Relaxed crystal structures

Ba3Tb4O9 (R32), relaxed in r2SCAN:
{"group": "R32", "cell": {"a": 6.122, "c": 25.571}, "sites": [["Ba", "3a", 0, 0, 0], ["Ba", "6c", 0, 0, 0.4168], ["Tb", "6c", 0, 0, 0.1563], ["Tb", "6c", 0, 0, 0.2818], ["O", "9d", 0.5686, 0, 0], ["O", "18f", 0.0141, 0.4399, 0.4439]]}

Ba3Tb2O6 (P42/mnm), relaxed in r2SCAN:
{"group": "P4_2/mnm", "cell": {"a": 6.243, "c": 21.366}, "sites": [["Ba", "4f", 0.2521, 0.2521, 0], ["Ba", "8j", 0.2631, 0.2631, 0.1829], ["Tb", "8j", 0.2483, 0.2483, 0.398], ["O", "8j", 0.2099, 0.2099, 0.2995], ["O", "8h", 0, 0.5, 0.0829], ["O", "4e", 0, 0, 0.0901], ["O", "4e", 0, 0, 0.4232]]}

Ba3Tb2O4(O2)2 (Cmce), relaxed in r2SCAN:
{"group": "Cmce", "cell": {"a": 21.818, "b": 6.32, "c": 6.361}, "sites": [["Ba", "4a", 0, 0, 0], ["Ba", "8d", 0.1793, 0, 0], ["Tb", "8d", 0.4004, 0, 0], ["O", "16g", 0.0802, 0.2543, 0.247], ["O", "16g", 0.3015, 0.0799, 0.0855]]}

BaTb2O4 (P21/m), no spin, relaxed in r2SCAN:
{"group": "P2_1/m", "cell": {"a": 10.473, "b": 3.469, "c": 18.516, "beta": 98.06}, "sites": [["Ba", "2e", 0.7711, 0.75, 0.1005], ["Ba", "2e", 0.3082, 0.75, 0.2307], ["Ba", "2e", 0.8668, 0.25, 0.4225], ["Tb", "2e", 0.0937, 0.75, 0.0727], ["Tb", "2e", 0.4409, 0.25, 0.0728], ["Tb", "2e", 0.6358, 0.75, 0.2639], ["Tb", "2e", 0.9881, 0.25, 0.2557], ["Tb", "2e", 0.5248, 0.25, 0.416], ["Tb", "2e", 0.1834, 0.75, 0.3984], ["O", "2e", 0.9409, 0.25, 0.05], ["O", "2e", 0.2375, 0.25, 0.1055], ["O", "2e", 0.6189, 0.25, 0.0122], ["O", "2e", 0.5168, 0.75, 0.1468], ["O", "2e", 0.499, 0.25, 0.2897], ["O", "2e", 0.7641, 0.25, 0.2297], ["O", "2e", 0.2013, 0.25, 0.3146], ["O", "2e", 0.0273, 0.75, 0.184], ["O", "2e", 0.6599, 0.75, 0.389], ["O", "2e", 0.4017, 0.75, 0.4493], ["O", "2e", 0.9751, 0.75, 0.3375], ["O", "2e", 0.122, 0.25, 0.4638]]}

Ba3Tb6O11(O2) (P21/m), no spin, relaxed in r2SCAN:
{"group": "P2_1/m", "cell": {"a": 10.591, "b": 3.473, "c": 19.129, "beta": 98.17}, "sites": [["Ba", "2e", 0.7719, 0.75, 0.0928], ["Ba", "2e", 0.3018, 0.75, 0.2271], ["Ba", "2e", 0.8538, 0.25, 0.417], ["Tb", "2e", 0.0916, 0.75, 0.0723], ["Tb", "2e", 0.44, 0.25, 0.0703], ["Tb", "2e", 0.6396, 0.75, 0.2455], ["Tb", "2e", 0.9824, 0.25, 0.2512], ["Tb", "2e", 0.5141, 0.25, 0.3794], ["Tb", "2e", 0.1813, 0.75, 0.3899], ["O", "2e", 0.9416, 0.25, 0.0475], ["O", "2e", 0.2357, 0.25, 0.1028], ["O", "2e", 0.6184, 0.25, 0.0122], ["O", "2e", 0.5185, 0.75, 0.138], ["O", "2e", 0.4966, 0.25, 0.2666], ["O", "2e", 0.7631, 0.25, 0.2155], ["O", "2e", 0.1852, 0.25, 0.3099], ["O", "2e", 0.0264, 0.75, 0.1817], ["O", "2e", 0.6629, 0.75, 0.3659], ["O", "2e", 0.3931, 0.75, 0.3874], ["O", "2e", 0.9646, 0.75, 0.333], ["O", "2e", 0.0977, 0.25, 0.4624], ["O", "2e", 0.2396, 0.25, 0.4747]]}

Ba10Tb20O39(O2) (Pm), relaxed in r2SCAN:
{"group": "Pm", "cell": {"a": 10.497, "b": 3.473, "c": 31.079, "beta": 94.83}, "sites": [["Ba", "1a", 0.7674, 0, 0.0587], ["Ba", "1b", 0.2329, 0.5, 0.9422], ["Ba", "1a", 0.2875, 0, 0.1384], ["Ba", "1b", 0.7129, 0.5, 0.8624], ["Ba", "1b", 0.8112, 0.5, 0.2539], ["Ba", "1a", 0.189, 0, 0.746], ["Ba", "1b", 0.3294, 0.5, 0.3354], ["Ba", "1a", 0.6715, 0, 0.6671], ["Ba", "1a", 0.8605, 0, 0.4517], ["Ba", "1b", 0.128, 0.5, 0.5486], ["Tb", "1a", 0.4367, 0, 0.044], ["Tb", "1b", 0.5637, 0.5, 0.9566], ["Tb", "1b", 0.0887, 0.5, 0.0433], ["Tb", "1a", 0.9115, 0, 0.9574], ["Tb", "1a", 0.9643, 0, 0.1527], ["Tb", "1b", 0.0366, 0.5, 0.8481], ["Tb", "1b", 0.6158, 0.5, 0.1535], ["Tb", "1a", 0.384, 0, 0.8471], ["Tb", "1b", 0.1348, 0.5, 0.2404], ["Tb", "1a", 0.8664, 0, 0.7608], ["Tb", "1a", 0.4821, 0, 0.2398], ["Tb", "1b", 0.5179, 0.5, 0.7611], ["Tb", "1b", 0.6637, 0.5, 0.3484], ["Tb", "1a", 0.3372, 0, 0.6514], ["Tb", "1a", 0.0048, 0, 0.3492], ["Tb", "1b", 0.99, 0.5, 0.6506], ["Tb", "1a", 0.5227, 0, 0.431], ["Tb", "1b", 0.4746, 0.5, 0.5677], ["Tb", "1b", 0.1881, 0.5, 0.4333], ["Tb", "1a", 0.809, 0, 0.565], ["O", "1b", 0.5782, 0.5, 0.0296], ["O", "1a", 0.4223, 0, 0.9709], ["O", "1b", 0.306, 0.5, 0.0631], ["O", "1a", 0.6942, 0, 0.9372], ["O", "1b", 0.8856, 0.5, 0.0077], ["O", "1a", 0.1145, 0, 0.9928], ["O", "1a", 0.0398, 0, 0.0854], ["O", "1b", 0.9603, 0.5, 0.9151], ["O", "1b", 0.1129, 0.5, 0.167], ["O", "1a", 0.8879, 0, 0.8337], ["O", "1b", 0.8234, 0.5, 0.1335], ["O", "1a", 0.1769, 0, 0.8672], ["O", "1b", 0.431, 0.5, 0.1893], ["O", "1a", 0.5687, 0, 0.8113], ["O", "1a", 0.5459, 0, 0.1112], ["O", "1b", 0.4541, 0.5, 0.8892], ["O", "1a", 0.9862, 0, 0.2254], ["O", "1b", 0.0149, 0.5, 0.7751], ["O", "1a", 0.2751, 0, 0.2598], ["O", "1b", 0.7259, 0.5, 0.7416], ["O", "1a", 0.6666, 0, 0.2037], ["O", "1b", 0.3329, 0.5, 0.7966], ["O", "1b", 0.5532, 0.5, 0.2819], ["O", "1a", 0.4482, 0, 0.7184], ["O", "1a", 0.5205, 0, 0.3615], ["O", "1b", 0.4837, 0.5, 0.6375], ["O", "1a", 0.7885, 0, 0.3283], ["O", "1b", 0.2092, 0.5, 0.6705], ["O", "1a", 0.2028, 0, 0.385], ["O", "1b", 0.7867, 0.5, 0.6161], ["O", "1b", 0.056, 0.5, 0.3066], ["O", "1a", 0.9428, 0, 0.6936], ["O", "1b", 0.6742, 0.5, 0.4234], ["O", "1a", 0.3279, 0, 0.5785], ["O", "1b", 0.4003, 0.5, 0.4336], ["O", "1a", 0.5927, 0, 0.5498], ["O", "1b", 0.9781, 0.5, 0.3985], ["O", "1a", 0.0156, 0, 0.601], ["O", "1a", 0.0967, 0, 0.4774], ["O", "1b", 0.8683, 0.5, 0.5235], ["O", "1a", 0.2381, 0, 0.485]]}

BaTb2O4 (C2/m), no spin, relaxed in r2SCAN:
{"group": "C2/m", "cell": {"a": 37.467, "b": 3.502, "c": 10.527, "beta": 103.35}, "sites": [["Ba", "4i", 0.7986, 0, 0.2934], ["Ba", "4i", 0.8696, 0, 0.8522], ["Ba", "4i", 0.4551, 0, 0.4106], ["Tb", "4i", 0.7864, 0, 0.9516], ["Tb", "4i", 0.287, 0, 0.6072], ["Tb", "4i", 0.8797, 0, 0.5362], ["Tb", "4i", 0.376, 0, 0.1782], ["Tb", "4i", 0.4541, 0, 0.7582], ["Tb", "4i", 0.9528, 0, 0.0956], ["O", "4i", 0.2752, 0, 0.0911], ["O", "4i", 0.303, 0, 0.8323], ["O", "4i", 0.2559, 0, 0.3887], ["O", "4i", 0.8221, 0, 0.5735], ["O", "4i", 0.3911, 0, 0.6859], ["O", "4i", 0.3649, 0, 0.3868], ["O", "4i", 0.409, 0, 1.0251], ["O", "4i", 0.842, 0, 0.0929], ["O", "4i", 0.9445, 0, 0.5887], ["O", "4i", 0.9562, 0, 0.8878], ["O", "4i", 0.9185, 0, 0.2587], ["O", "4i", 0.4837, 0, 0.2095]]}

BaTb2O4 (C2/m), relaxed in r2SCAN:
{"group": "C2/m", "cell": {"a": 61.416, "b": 3.492, "c": 10.493, "beta": 98.14}, "sites": [["Ba", "4i", 0.2796, 0, 0.2719], ["Ba", "4i", 0.3201, 0, 0.8049], ["Ba", "4i", 0.879, 0, 0.3597], ["Ba", "4i", 0.9215, 0, 0.8959], ["Ba", "4i", 0.473, 0, 0.4269], ["Tb", "4i", 0.2722, 0, 0.5932], ["Tb", "4i", 0.7719, 0, 0.9407], ["Tb", "4i", 0.3274, 0, 0.1388], ["Tb", "4i", 0.8279, 0, 0.4876], ["Tb", "4i", 0.8715, 0, 0.0223], ["Tb", "4i", 0.372, 0, 0.6785], ["Tb", "4i", 0.9276, 0, 0.5765], ["Tb", "4i", 0.4255, 0, 0.22], ["Tb", "4i", 0.4724, 0, 0.774], ["Tb", "4i", 0.9716, 0, 0.112], ["O", "4i", 0.765, 0, 0.4422], ["O", "4i", 0.782, 0, 0.7363], ["O", "4i", 0.7538, 0, 0.1196], ["O", "4i", 0.2932, 0, 0.018], ["O", "4i", 0.8344, 0, 0.9988], ["O", "4i", 0.8178, 0, 0.2666], ["O", "4i", 0.8463, 0, 0.6962], ["O", "4i", 0.3065, 0, 0.5292], ["O", "4i", 0.3645, 0, 0.1644], ["O", "4i", 0.3817, 0, 0.8984], ["O", "4i", 0.3535, 0, 0.4694], ["O", "4i", 0.8932, 0, 0.6334], ["O", "4i", 0.4346, 0, 0.723], ["O", "4i", 0.4186, 0, 0.4318], ["O", "4i", 0.4453, 0, 0.0559], ["O", "4i", 0.9048, 0, 0.1459], ["O", "4i", 0.9665, 0, 0.6077], ["O", "4i", 0.9739, 0, 0.9034], ["O", "4i", 0.951, 0, 0.2869], ["O", "4i", 0.4903, 0, 0.2163]]}

BaTb2O4 (P21/m), relaxed in r2SCAN:
{"group": "P2_1/m", "cell": {"a": 10.461, "b": 3.472, "c": 30.61, "beta": 94.85}, "sites": [["Ba", "2e", 0.7674, 0.25, 0.0591], ["Ba", "2e", 0.2878, 0.25, 0.1403], ["Ba", "2e", 0.8108, 0.75, 0.2599], ["Ba", "2e", 0.3346, 0.75, 0.3379], ["Ba", "2e", 0.8743, 0.25, 0.4535], ["Tb", "2e", 0.4365, 0.25, 0.0444], ["Tb", "2e", 0.0885, 0.75, 0.0437], ["Tb", "2e", 0.9629, 0.25, 0.1547], ["Tb", "2e", 0.6169, 0.75, 0.156], ["Tb", "2e", 0.1351, 0.75, 0.2428], ["Tb", "2e", 0.4838, 0.25, 0.2435], ["Tb", "2e", 0.6592, 0.75, 0.3582], ["Tb", "2e", 0.0122, 0.25, 0.3531], ["Tb", "2e", 0.533, 0.25, 0.4495], ["Tb", "2e", 0.1935, 0.75, 0.4389], ["O", "2e", 0.5778, 0.75, 0.0298], ["O", "2e", 0.3061, 0.75, 0.0643], ["O", "2e", 0.8851, 0.75, 0.0074], ["O", "2e", 0.039, 0.25, 0.0864], ["O", "2e", 0.1125, 0.75, 0.1687], ["O", "2e", 0.8228, 0.75, 0.1349], ["O", "2e", 0.4325, 0.75, 0.1928], ["O", "2e", 0.5459, 0.25, 0.1131], ["O", "2e", 0.9852, 0.25, 0.2286], ["O", "2e", 0.2758, 0.25, 0.2624], ["O", "2e", 0.6687, 0.25, 0.2075], ["O", "2e", 0.5517, 0.75, 0.2881], ["O", "2e", 0.5196, 0.25, 0.3737], ["O", "2e", 0.7909, 0.25, 0.3377], ["O", "2e", 0.2196, 0.25, 0.3884], ["O", "2e", 0.0579, 0.75, 0.3097], ["O", "2e", 0.6709, 0.75, 0.4334], ["O", "2e", 0.4065, 0.75, 0.4695], ["O", "2e", 0.9911, 0.75, 0.4021], ["O", "2e", 0.1255, 0.25, 0.4781]]}

BaTb2O4 (Cmcm), relaxed in r2SCAN:
{"group": "Cmcm", "cell": {"a": 3.441, "b": 11.361, "c": 11.472}, "sites": [["Ba", "4c", 0, 0.3871, 0.25], ["Tb", "8f", 0, 0.1339, 0.071], ["O", "4b", 0, 0.5, 0], ["O", "4c", 0, 0.058, 0.25], ["O", "8f", 0, 0.2394, 0.6027]]}
